Relaxed structures from a DFT study of these cases:
- an O vacancy with added H near the interface of amorphous Al2O3 on amorphous InGa3Zn2O8
- an O vacancy near the interface of amorphous Al2O3 on amorphous InGa3Zn2O8

They can include metastable forms and reference structures, such as a clean host or a free molecule. Learned potentials proposed many of the starting structures, and made any amorphous part.

A periodic cell (Al52Ga30HIn10O157Zn20, charge +3), relaxed in r2SCAN:
270
Lattice="11 0 0 0 11 0 0 0 25.3497" pbc="T T T"
Ga 8.351 3.806 0.21
O 7.848 9.373 0.247
O 0.294 9.902 0.329
In 2.502 3.85 0.412
Zn 7.265 0.244 0.54
Zn 3.624 0.712 0.709
Ga 5.582 5.176 0.934
O 5.907 7.128 0.933
Ga 3.207 7.204 1.017
Ga 9.565 9.106 0.954
O 3.713 5.425 1.099
O 8.846 5.41 1.144
In 10.849 6.129 1.143
O 5.785 3.129 1.217
O 1.397 7.698 1.22
O 8.984 2.785 1.641
Zn 10.924 2.889 1.712
O 0.384 1.011 1.769
O 2.961 2.312 1.753
Zn 1.49 9.649 1.92
O 3.178 10.461 2.119
O 6.27 0.302 2.184
O 9.819 7.714 2.328
O 9.042 10.428 2.28
O 0.692 4.535 2.364
Ga 6.033 2.037 2.633
O 3.888 7.815 2.642
O 5.999 5.418 2.803
Zn 8.237 6.377 2.759
Ga 5.62 7.281 2.956
Ga 10.382 0.328 3.144
Zn 8.591 3.674 3.243
O 7.25 7.966 3.33
Ga 2.715 1.977 3.515
In 7.282 10.004 3.485
O 0.451 9.78 3.664
Ga 3.712 10.18 3.81
O 4.611 2.43 3.898
Zn 4.764 4.486 3.862
Ga 10.742 8.009 3.87
O 7.264 2.357 3.993
O 1.089 6.793 3.971
Ga 1.251 4.91 4.092
O 8.727 5.212 4.292
Zn 3 7.15 4.284
O 10.048 1.668 4.373
O 5.398 10.007 4.508
O 1.663 3.037 4.566
O 2.665 0.524 4.672
O 3.152 5.176 4.695
O 5.079 7.28 5.07
O 3.009 8.936 5.107
O 8.444 10.587 5.165
Ga 8.364 1.486 5.262
Zn 1.23 9.588 5.489
Ga 5.487 2.398 5.568
O 5.893 4.192 5.63
O 10.475 8.241 5.711
Zn 10.81 2.915 5.76
O 0.565 4.811 5.91
Ga 4.761 8.888 5.949
In 7.861 4.96 6.19
Zn 4.844 5.832 6.246
O 6.747 1.338 6.361
O 8.884 2.907 6.48
In 2.455 3.923 6.512
Zn 2.386 0.847 6.638
O 3.979 2.237 6.777
Zn 10.902 6.432 6.782
In 9.067 9.345 6.758
O 4.788 10.387 7.116
O 1.113 2.364 7.293
O 1.446 10.238 7.269
O 9.151 6.008 7.41
O 7.077 9.023 7.354
Ga 6.61 10.826 7.427
O 6.303 5.971 7.537
O 3.727 5.065 7.683
O 1.334 7.203 7.866
O 8.656 0.161 8.041
O 4.156 8.101 8.023
In 8.073 2.241 8.428
Ga 1.038 8.879 8.436
Ga 4.516 1.775 8.507
O 10.162 9.037 8.63
Zn 2.963 6.565 8.747
Ga 3.993 9.793 8.728
Ga 5.445 4.746 8.823
In 6.196 7.641 8.761
O 6.152 1.013 8.858
O 3.308 0.484 9.006
Ga 0.379 2.638 8.99
O 7.151 4 8.957
Zn 8.84 5.19 9.151
O 9.712 3.295 9.407
O 4.503 3.225 9.604
O 1.605 3.85 9.731
Ga 9.545 10.885 9.74
O 0.098 0.925 9.751
O 4.912 6.191 9.903
O 7.805 7.205 9.955
Ga 9.478 7.922 10.011
O 1.997 9.325 10.109
O 5.436 9.601 10.103
Zn 1.823 0.28 10.21
O 10.212 6.282 10.214
O 8.251 1.075 10.52
Zn 6.415 0.409 10.733
O 2.287 6.642 10.683
Ga 3.081 3.346 10.759
H 5.24 9.061 10.889
O 9.611 9.501 11.037
In 0.697 5.245 11.132
O 2.457 1.713 11.45
In 9.191 2.612 11.63
Ga 4.254 6.378 11.658
Ga 1.964 8.195 11.675
Zn 7.667 6.298 11.753
O 3.551 4.616 12.01
O 5.291 1.159 12.091
O 0.045 3.435 12.071
O 8.262 4.509 12.075
O 5.921 7.076 12.256
Zn 3.672 0.535 12.716
Ga 0.985 1.56 12.694
O 10.26 0.983 12.786
O 3.424 7.738 12.776
O 8.42 7.839 12.931
O 0.529 8.318 12.863
Ga 9.747 9.14 12.873
O 0.643 5.636 13.207
O 2.009 10.957 13.313
Ga 6.239 1.958 13.441
Ga 6.691 8.293 13.498
O 8.072 2.152 13.561
O 6.046 3.763 13.61
Zn 4.153 4.134 13.741
O 6.552 10.109 13.693
Al 7.885 4.158 13.78
Al 0.218 4.064 13.889
O 1.428 2.724 13.982
Al 0.675 7.068 14.187
O 9.703 10.029 14.462
Ga 9.451 0.951 14.572
O 9.555 4.048 14.559
O 7.507 5.671 14.72
Al 3.735 7.584 14.662
O 4.21 5.779 14.872
O 5.759 7.667 15.024
O 3.427 9.35 15.035
O 5.505 1.407 15.08
O 2.111 6.877 15.133
Al 2.038 10.474 15.051
O 10.344 7.303 15.278
Al 6.476 10.876 15.267
O 3.343 3.48 15.466
Al 5.877 5.845 15.56
O 0.895 4.337 15.709
Al 8.779 6.528 15.696
O 10.566 1.94 15.831
Al 1.546 2.533 15.77
Al 2.563 5.205 15.778
O 8.054 0.431 15.864
O 2.353 0.958 15.94
Al 9.991 9.004 15.972
O 0.739 9.665 15.973
O 8.291 8.245 16.064
Al 4.82 2.746 16.16
Al 9.803 3.569 16.355
O 5.843 4.184 16.418
O 5.778 9.834 16.471
Al 6.626 8.249 16.718
Al 4.115 9.37 16.691
O 8.123 2.902 16.936
O 9.031 5.206 16.887
O 4.125 7.668 16.998
O 6.732 6.411 17.125
Al 7.353 4.472 17.333
Al 8.03 1.235 17.455
O 2.641 5.346 17.531
O 4.391 1.982 17.642
O 2.981 10.226 17.609
O 1.645 2.599 17.693
Al 1.231 9.649 17.714
Al 2.776 1.043 17.878
O 10.273 9.149 18.032
O 10.417 3.494 18.137
Al 2.96 7.002 18.133
O 1.491 7.986 18.198
O 6.609 0.644 18.316
Al 1.314 4.361 18.334
O 9.448 0.833 18.441
O 6.93 8.574 18.44
O 1.006 0.239 18.528
Al 0.015 1.823 18.491
O 0.226 5.744 18.574
Al 9.556 5.085 18.921
Al 7.34 6.871 18.909
Al 10.856 7.458 18.925
O 9.094 6.898 19.036
O 7.586 4.826 19.054
Al 5.218 1.597 19.2
Al 9.539 10.262 19.311
Al 6.466 10.098 19.36
O 3.485 0.966 19.644
O 4.829 9.373 19.677
O 3.548 6.811 19.767
O 2.014 4.246 20.043
O 6.035 2.956 20.125
O 6.066 6.488 20.098
O 0.582 1.914 20.199
O 8.046 10.082 20.214
Al 1.097 0.164 20.443
Al 6.243 4.741 20.518
O 5.802 0.5 20.62
O 9.862 4.722 20.648
O 2.223 9.756 20.595
O 0.278 7.524 20.652
Al 4.995 7.858 20.659
O 10.545 10.338 20.728
Al 3.889 10.521 20.665
Al 3.034 5.514 20.825
Al 1.408 3.032 21.22
O 4.469 4.661 21.449
Al 6.652 1.859 21.469
Al 0.119 5.848 21.502
Al 1.821 8.156 21.525
O 6.308 8.606 21.693
O 1.865 6.246 21.916
O 3.677 8.133 21.93
Al 7.698 9.575 21.883
O 8.337 2.343 21.966
O 7.274 4.888 22.032
Al 8.97 4.214 22.133
O 2.779 2.444 22.239
O 1.102 0.419 22.255
O 0.486 3.958 22.367
O 4.009 10.919 22.493
Al 10.72 10.193 22.557
Al 4.21 3.392 22.665
O 9.198 9.065 22.69
O 5.701 2.454 22.847
O 9.882 6.032 22.763
O 7.202 0.075 22.884
Al 2.571 0.821 23.044
O 0.9 8.843 23.035
Al 8.543 1.349 23.453
Al 6.655 5.747 23.46
Al 9.324 7.481 23.511
Al 4.261 7.898 23.546
Al 5.469 10.745 23.512
O 5.097 6.403 23.678
O 10.053 0.475 23.879
O 9.335 3.756 23.939
Al 0.1 3.956 24.045
O 7.672 7.096 24.02
O 5.427 9.116 24.24
O 4.086 3.418 24.438
O 2.19 0.547 24.722
Al 5.771 2.592 24.749
O 2.911 8.018 24.698
O 6.678 4.507 24.806
Al 1.074 8.41 24.776
O 5.242 0.808 24.936
O 7.595 1.926 24.856
O 0.977 5.163 24.986
O 10.299 7.727 24.987
O 0.587 2.606 25.097
Al 6.678 8.146 25.07
Al 0.462 0.754 25.241

A periodic cell (Al52Ga30HIn10O157Zn20, charge +3), relaxed in r2SCAN:
270
Lattice="11 0 0 0 11 0 0 0 25.3497" pbc="T T T"
Ga 8.365 3.827 0.212
O 7.879 9.375 0.227
O 0.29 9.903 0.314
In 2.514 3.872 0.424
Zn 7.532 0.303 0.693
Zn 3.609 0.736 0.718
Ga 5.588 5.19 0.946
O 5.914 7.14 0.943
Ga 9.582 9.091 0.931
Ga 3.23 7.234 1.022
O 3.718 5.449 1.119
O 5.772 3.149 1.225
O 8.87 5.416 1.167
In 10.872 6.147 1.161
O 1.414 7.721 1.219
O 8.99 2.784 1.631
Zn 10.938 2.897 1.701
O 0.372 1.01 1.757
O 2.943 2.327 1.773
Zn 1.464 9.675 1.917
O 3.146 10.498 2.136
O 6.282 0.328 2.179
O 8.994 10.508 2.19
O 9.828 7.751 2.328
O 0.699 4.538 2.363
Ga 6.014 2.057 2.64
O 3.898 7.857 2.648
O 5.994 5.43 2.821
Zn 8.249 6.395 2.768
Ga 5.619 7.289 2.993
Ga 10.321 0.375 3.122
Zn 8.618 3.685 3.24
O 7.259 7.978 3.333
Ga 2.706 1.972 3.535
In 7.265 10.012 3.487
O 0.379 9.818 3.647
Ga 3.739 10.158 3.791
O 4.596 2.446 3.915
Zn 4.748 4.511 3.876
O 1.071 6.803 3.949
Ga 10.723 8.025 3.903
O 7.25 2.413 3.985
Ga 1.242 4.919 4.093
O 10.021 1.758 4.318
O 8.732 5.224 4.301
Zn 2.976 7.166 4.278
O 5.403 9.99 4.51
O 1.657 3.043 4.577
O 2.656 0.508 4.7
O 3.134 5.192 4.703
O 5.062 7.283 5.059
O 2.992 8.944 5.09
O 8.524 10.638 5.072
Ga 8.35 1.524 5.242
Zn 1.304 9.861 5.356
Ga 5.483 2.429 5.577
O 5.892 4.226 5.663
O 10.331 8.164 5.696
Zn 10.808 2.922 5.76
O 0.548 4.826 5.905
Ga 4.731 8.883 5.978
In 7.856 4.972 6.196
O 6.733 1.319 6.304
Zn 4.857 5.868 6.277
O 8.869 2.907 6.495
In 2.443 3.947 6.515
Zn 2.466 0.846 6.743
Zn 10.842 6.449 6.736
In 9.022 9.386 6.705
O 3.981 2.298 6.79
O 4.716 10.452 7.065
O 7.009 9.052 7.228
O 1.318 10.299 7.202
O 1.105 2.385 7.295
Ga 6.538 10.845 7.414
O 9.131 5.971 7.457
O 6.277 6.045 7.606
O 3.71 5.101 7.7
O 1.246 7.208 7.881
O 4.1 8.139 7.93
O 8.61 0.159 8.021
In 8.026 2.236 8.435
Ga 0.998 8.918 8.352
Ga 4.503 1.835 8.53
O 10.113 9.045 8.591
Zn 2.919 6.631 8.663
Ga 4.078 9.83 8.749
O 6.136 1.079 8.823
In 6.165 7.764 8.788
O 3.26 0.52 8.928
Ga 5.424 4.809 8.857
Ga 0.331 2.632 8.968
O 7.108 4.01 8.963
Zn 8.785 5.152 9.169
O 9.667 3.273 9.428
O 4.46 3.276 9.632
O 0.061 0.924 9.729
O 1.546 3.844 9.738
Ga 9.514 10.872 9.709
O 5.492 9.553 9.931
O 4.894 6.242 9.971
O 7.753 7.304 10.028
Ga 9.459 7.936 9.964
O 1.938 9.328 10.073
Zn 1.792 0.274 10.154
O 10.083 6.264 10.313
O 8.204 1.015 10.522
Zn 6.368 0.192 10.652
O 2.214 6.636 10.659
Ga 3.013 3.31 10.753
O 9.664 9.496 11.02
In 0.619 5.213 11.128
O 2.435 1.667 11.43
H 5.989 7.783 11.49
In 9.172 2.541 11.626
Ga 3.983 6.31 11.566
Ga 1.936 8.234 11.636
Zn 7.918 6.318 11.793
O 3.443 4.568 12.036
O 5.31 1.065 12.054
O 0.015 3.39 12.082
O 8.271 4.475 12.084
O 6.014 7.204 12.269
Zn 3.681 0.469 12.66
Ga 0.986 1.515 12.697
O 3.414 7.689 12.73
O 10.267 0.91 12.787
O 0.555 8.322 12.876
Ga 9.819 9.205 12.856
O 8.519 7.853 12.975
O 0.595 5.62 13.197
O 2.024 10.918 13.302
Ga 6.25 1.871 13.4
O 8.083 2.112 13.567
O 6.052 3.69 13.57
Ga 6.854 8.359 13.637
Zn 4.184 4.098 13.727
Al 7.878 4.107 13.779
O 6.651 10.154 13.757
Al 0.209 4.034 13.887
O 1.425 2.692 13.973
Al 0.675 7.048 14.182
O 9.717 10.016 14.484
Ga 9.46 0.929 14.592
O 9.548 4.02 14.57
Al 3.751 7.557 14.616
O 7.508 5.655 14.691
O 4.244 5.762 14.835
O 5.783 7.655 15.01
O 3.448 9.315 15.012
Al 2.061 10.45 15.045
O 5.532 1.399 15.086
O 2.134 6.843 15.094
O 10.365 7.279 15.303
Al 6.507 10.897 15.333
O 3.358 3.467 15.453
Al 5.891 5.834 15.562
O 0.908 4.319 15.691
Al 8.793 6.499 15.684
O 10.579 1.925 15.835
Al 1.555 2.512 15.763
Al 2.576 5.181 15.762
O 8.092 0.419 15.914
O 2.369 0.941 15.928
O 8.284 8.223 16.026
Al 10.008 8.983 15.982
O 0.763 9.64 15.966
Al 4.835 2.733 16.152
Al 9.808 3.549 16.362
O 5.861 4.172 16.404
O 5.79 9.81 16.483
Al 6.635 8.227 16.738
Al 4.127 9.338 16.675
O 9.036 5.188 16.882
O 8.132 2.889 16.956
O 4.153 7.639 16.997
O 6.746 6.394 17.124
Al 7.361 4.459 17.342
Al 8.054 1.231 17.494
O 2.654 5.33 17.515
O 4.408 1.971 17.636
O 2.999 10.206 17.587
O 1.662 2.584 17.685
Al 1.25 9.635 17.707
Al 2.795 1.024 17.872
O 10.28 9.137 18.019
O 10.434 3.478 18.137
Al 2.975 6.983 18.127
O 1.506 7.97 18.186
O 6.621 0.628 18.321
Al 1.334 4.346 18.333
O 6.96 8.556 18.449
O 1.028 0.224 18.522
O 9.472 0.826 18.466
Al 0.039 1.809 18.495
O 0.242 5.726 18.568
Al 9.574 5.067 18.927
Al 7.359 6.849 18.923
Al 10.876 7.439 18.92
O 9.114 6.881 19.032
O 7.601 4.816 19.059
Al 5.229 1.584 19.202
Al 9.555 10.246 19.318
Al 6.48 10.08 19.37
O 3.499 0.947 19.636
O 4.843 9.357 19.673
O 3.555 6.797 19.762
O 2.03 4.234 20.043
O 6.045 2.941 20.13
O 6.069 6.467 20.089
O 0.61 1.902 20.199
O 8.061 10.081 20.221
Al 1.122 0.151 20.444
Al 6.244 4.726 20.531
O 5.804 0.485 20.62
O 0.297 7.511 20.644
O 2.245 9.745 20.594
O 9.875 4.707 20.652
Al 5.009 7.842 20.657
O 10.571 10.321 20.724
Al 3.916 10.51 20.674
Al 3.044 5.506 20.827
Al 1.426 3.023 21.227
O 4.479 4.653 21.449
Al 6.653 1.84 21.485
Al 0.134 5.838 21.507
Al 1.837 8.148 21.524
O 6.336 8.577 21.675
O 1.879 6.24 21.918
O 3.695 8.123 21.925
Al 7.702 9.572 21.891
O 8.339 2.341 21.975
O 7.28 4.889 22.037
Al 8.972 4.211 22.137
O 2.796 2.436 22.245
O 1.118 0.412 22.254
O 0.508 3.961 22.37
O 4.026 10.908 22.501
Al 10.733 10.189 22.555
Al 4.22 3.395 22.679
O 9.208 9.067 22.692
O 9.889 6.032 22.755
O 7.196 0.081 22.877
O 5.712 2.461 22.858
O 0.913 8.837 23.029
Al 2.588 0.81 23.051
Al 8.536 1.339 23.457
Al 6.666 5.749 23.47
Al 9.333 7.479 23.51
Al 4.281 7.901 23.544
Al 5.473 10.765 23.561
O 5.105 6.4 23.679
O 10.055 0.478 23.874
O 9.344 3.769 23.942
Al 0.111 3.966 24.048
O 7.683 7.097 24.029
O 5.446 9.117 24.237
O 4.093 3.45 24.446
O 2.183 0.542 24.723
O 2.929 8.028 24.695
Al 5.767 2.584 24.77
O 6.696 4.517 24.821
Al 1.092 8.411 24.771
O 5.183 0.847 24.934
O 7.604 1.911 24.873
O 0.984 5.172 24.993
O 10.322 7.714 24.979
O 0.594 2.612 25.093
Al 6.694 8.158 25.081
Al 0.46 0.761 25.231

A periodic cell (Al52Ga30HIn10O157Zn20, charge +3), relaxed in r2SCAN:
270
Lattice="11 0 0 0 11 0 0 0 25.3497" pbc="T T T"
Ga 8.37 3.815 0.21
O 7.864 9.375 0.278
O 0.338 9.907 0.331
In 2.525 3.849 0.39
Zn 7.245 0.252 0.456
Zn 3.659 0.704 0.704
Ga 5.596 5.158 0.932
O 5.914 7.124 0.915
Ga 9.606 9.11 0.944
Ga 3.234 7.201 1.007
O 3.729 5.421 1.088
O 8.864 5.421 1.143
In 10.868 6.129 1.138
O 5.802 3.134 1.205
O 1.422 7.69 1.219
O 9.012 2.803 1.642
O 3.004 2.322 1.73
Zn 10.947 2.893 1.725
O 0.444 1.022 1.794
Zn 1.528 9.638 1.928
O 6.341 0.349 2.131
O 3.216 10.454 2.112
O 9.854 7.709 2.33
O 9.161 10.421 2.277
O 0.704 4.55 2.387
Ga 6.072 2.059 2.636
O 3.919 7.81 2.627
O 6.027 5.41 2.791
Zn 8.274 6.356 2.79
Ga 5.664 7.281 2.915
Ga 10.475 0.318 3.19
Zn 8.621 3.68 3.255
O 7.298 7.972 3.291
In 7.374 10.017 3.361
Ga 2.754 2.005 3.486
O 0.541 9.769 3.71
Ga 3.723 10.159 3.814
O 4.64 2.44 3.905
Zn 4.812 4.505 3.896
Ga 10.77 8.033 3.86
O 7.298 2.381 3.988
O 1.121 6.823 4.03
Ga 1.287 4.929 4.101
O 8.707 5.197 4.341
Zn 3.06 7.164 4.276
O 5.481 10.007 4.333
O 10.073 1.66 4.396
O 2.681 0.533 4.621
O 1.717 3.046 4.579
O 3.18 5.204 4.712
O 5.197 7.241 4.999
O 3.137 8.918 5.138
O 8.463 10.574 5.112
Ga 8.351 1.467 5.256
Ga 5.434 2.39 5.617
Zn 1.317 9.312 5.596
O 5.841 4.191 5.689
O 10.493 8.277 5.723
Zn 10.751 2.965 5.754
Ga 5.163 8.899 5.794
O 0.559 4.807 5.903
In 7.787 4.942 6.244
O 6.718 1.316 6.337
Zn 4.796 5.895 6.266
Zn 2.231 0.964 6.445
O 8.864 2.869 6.495
In 2.442 3.94 6.537
In 8.944 9.287 6.707
O 3.921 2.227 6.812
Zn 10.863 6.414 6.77
O 4.741 10.42 6.88
O 6.863 8.996 7.118
O 1.06 2.352 7.272
O 9.105 6.044 7.371
O 1.687 10.083 7.385
Ga 6.522 10.838 7.457
O 6.215 6.098 7.57
O 3.676 5.112 7.694
O 1.295 7.208 7.831
O 8.517 0.066 8.034
Ga 3.48 9.852 8.078
O 4.055 8.165 8.255
In 8.029 2.215 8.437
Ga 4.449 1.744 8.562
Ga 0.877 8.779 8.586
O 10.027 9.012 8.608
O 7.104 4.018 8.741
Ga 5.398 4.779 8.794
Zn 2.919 6.599 8.793
O 6.098 1.002 8.868
In 6.07 7.731 8.886
Ga 0.322 2.634 8.988
O 3.341 0.39 9.088
Zn 8.794 5.239 9.131
O 9.664 3.324 9.394
O 4.459 3.238 9.594
O 0.047 0.886 9.651
O 1.56 3.84 9.716
Ga 9.478 10.86 9.726
O 7.779 7.031 9.91
O 4.883 6.154 9.952
Ga 9.371 7.906 10.061
Zn 1.782 0.254 10.205
O 10.259 6.333 10.155
O 1.634 9.314 10.238
O 6.074 9.425 10.279
O 8.236 1.111 10.479
Zn 6.428 0.289 10.74
O 2.251 6.644 10.708
Ga 3.041 3.353 10.758
O 9.52 9.494 11.043
In 0.658 5.244 11.138
H 6.012 8.882 11.084
O 2.415 1.704 11.426
In 9.171 2.604 11.635
Ga 4.193 6.393 11.672
Ga 1.888 8.184 11.723
Zn 7.585 6.264 11.775
O 3.495 4.61 12.025
O 5.289 1.14 12.063
O 0.02 3.435 12.069
O 8.229 4.492 12.079
O 5.88 7.107 12.267
Zn 3.667 0.506 12.659
Ga 0.98 1.535 12.702
O 10.249 0.972 12.779
O 3.358 7.715 12.81
O 8.389 7.822 12.924
O 0.47 8.305 12.924
Ga 9.711 9.128 12.884
O 0.609 5.631 13.221
O 2.011 10.945 13.306
Ga 6.217 1.934 13.425
Ga 6.676 8.293 13.533
O 8.053 2.132 13.558
O 6.027 3.742 13.615
Zn 4.135 4.123 13.738
O 6.551 10.107 13.716
Al 7.864 4.138 13.789
Al 0.197 4.051 13.889
O 1.407 2.713 13.98
Al 0.64 7.048 14.225
O 9.677 10.025 14.468
Ga 9.433 0.944 14.573
O 9.534 4.026 14.561
O 7.487 5.658 14.727
Al 3.701 7.569 14.674
O 4.193 5.769 14.878
O 5.741 7.657 15.042
O 3.408 9.335 15.045
Al 2.027 10.466 15.046
O 5.498 1.403 15.082
O 2.085 6.858 15.161
O 10.316 7.29 15.319
Al 6.467 10.877 15.285
O 3.328 3.469 15.468
Al 5.858 5.836 15.57
O 0.876 4.322 15.715
Al 8.744 6.527 15.722
O 10.555 1.929 15.834
Al 1.532 2.52 15.77
Al 2.549 5.187 15.784
O 8.047 0.427 15.878
O 2.341 0.948 15.94
Al 9.97 9.003 15.98
O 0.723 9.663 15.971
O 8.263 8.252 16.064
Al 4.81 2.739 16.158
Al 9.797 3.562 16.357
O 5.829 4.179 16.43
O 5.761 9.833 16.482
Al 6.602 8.246 16.727
Al 4.1 9.364 16.696
O 8.116 2.897 16.943
O 9.022 5.195 16.895
O 4.122 7.661 17.009
O 6.735 6.405 17.129
Al 7.343 4.463 17.341
Al 8.027 1.232 17.464
O 2.637 5.334 17.536
O 4.385 1.974 17.641
O 2.97 10.221 17.615
O 1.638 2.59 17.695
Al 1.22 9.646 17.711
Al 2.771 1.037 17.877
O 10.265 9.148 18.035
O 10.414 3.489 18.142
Al 2.95 6.994 18.133
O 1.485 7.982 18.195
O 6.605 0.64 18.319
Al 1.309 4.353 18.336
O 6.924 8.569 18.447
O 0.997 0.233 18.532
O 9.444 0.834 18.45
Al 0.012 1.819 18.495
O 0.225 5.74 18.575
Al 9.556 5.082 18.92
Al 7.34 6.869 18.913
Al 10.855 7.453 18.925
O 9.094 6.895 19.035
O 7.584 4.826 19.06
Al 5.216 1.592 19.2
Al 9.543 10.263 19.316
Al 6.466 10.096 19.365
O 3.482 0.962 19.647
O 4.828 9.374 19.676
O 3.547 6.812 19.766
O 2.016 4.244 20.043
O 6.039 2.955 20.117
O 6.069 6.491 20.105
O 0.584 1.913 20.202
O 8.05 10.077 20.213
Al 1.099 0.163 20.443
Al 6.247 4.741 20.518
O 5.809 0.5 20.622
O 9.87 4.724 20.649
O 2.22 9.751 20.593
O 0.28 7.521 20.651
Al 4.998 7.86 20.658
O 10.546 10.341 20.736
Al 3.883 10.513 20.662
Al 3.038 5.512 20.821
Al 1.417 3.029 21.218
O 4.476 4.66 21.437
Al 6.667 1.861 21.456
Al 0.128 5.846 21.501
Al 1.826 8.153 21.522
O 6.308 8.621 21.696
O 1.872 6.246 21.914
O 3.683 8.138 21.927
Al 7.711 9.575 21.883
O 8.353 2.346 21.952
O 7.284 4.889 22.028
Al 8.978 4.213 22.129
O 2.791 2.445 22.234
O 1.113 0.42 22.256
O 0.499 3.956 22.367
O 4.013 10.914 22.486
Al 10.732 10.196 22.563
Al 4.225 3.391 22.651
O 9.209 9.067 22.694
O 5.718 2.458 22.833
O 9.897 6.031 22.768
O 7.224 0.077 22.884
Al 2.584 0.823 23.041
O 0.912 8.843 23.035
Al 8.572 1.365 23.444
Al 6.671 5.754 23.456
Al 9.343 7.484 23.51
Al 4.282 7.904 23.538
Al 5.484 10.743 23.485
O 5.111 6.406 23.659
O 10.071 0.478 23.886
O 9.35 3.75 23.934
Al 0.112 3.953 24.044
O 7.689 7.104 24.017
O 5.449 9.122 24.238
O 4.109 3.424 24.422
O 2.218 0.561 24.722
Al 5.793 2.602 24.733
O 2.934 8.025 24.694
O 7.614 1.948 24.836
O 6.698 4.515 24.799
Al 1.102 8.415 24.774
O 5.266 0.81 24.911
O 0.991 5.16 24.985
O 10.32 7.738 24.987
O 0.603 2.609 25.106
Al 6.7 8.152 25.071
Al 0.495 0.758 25.257
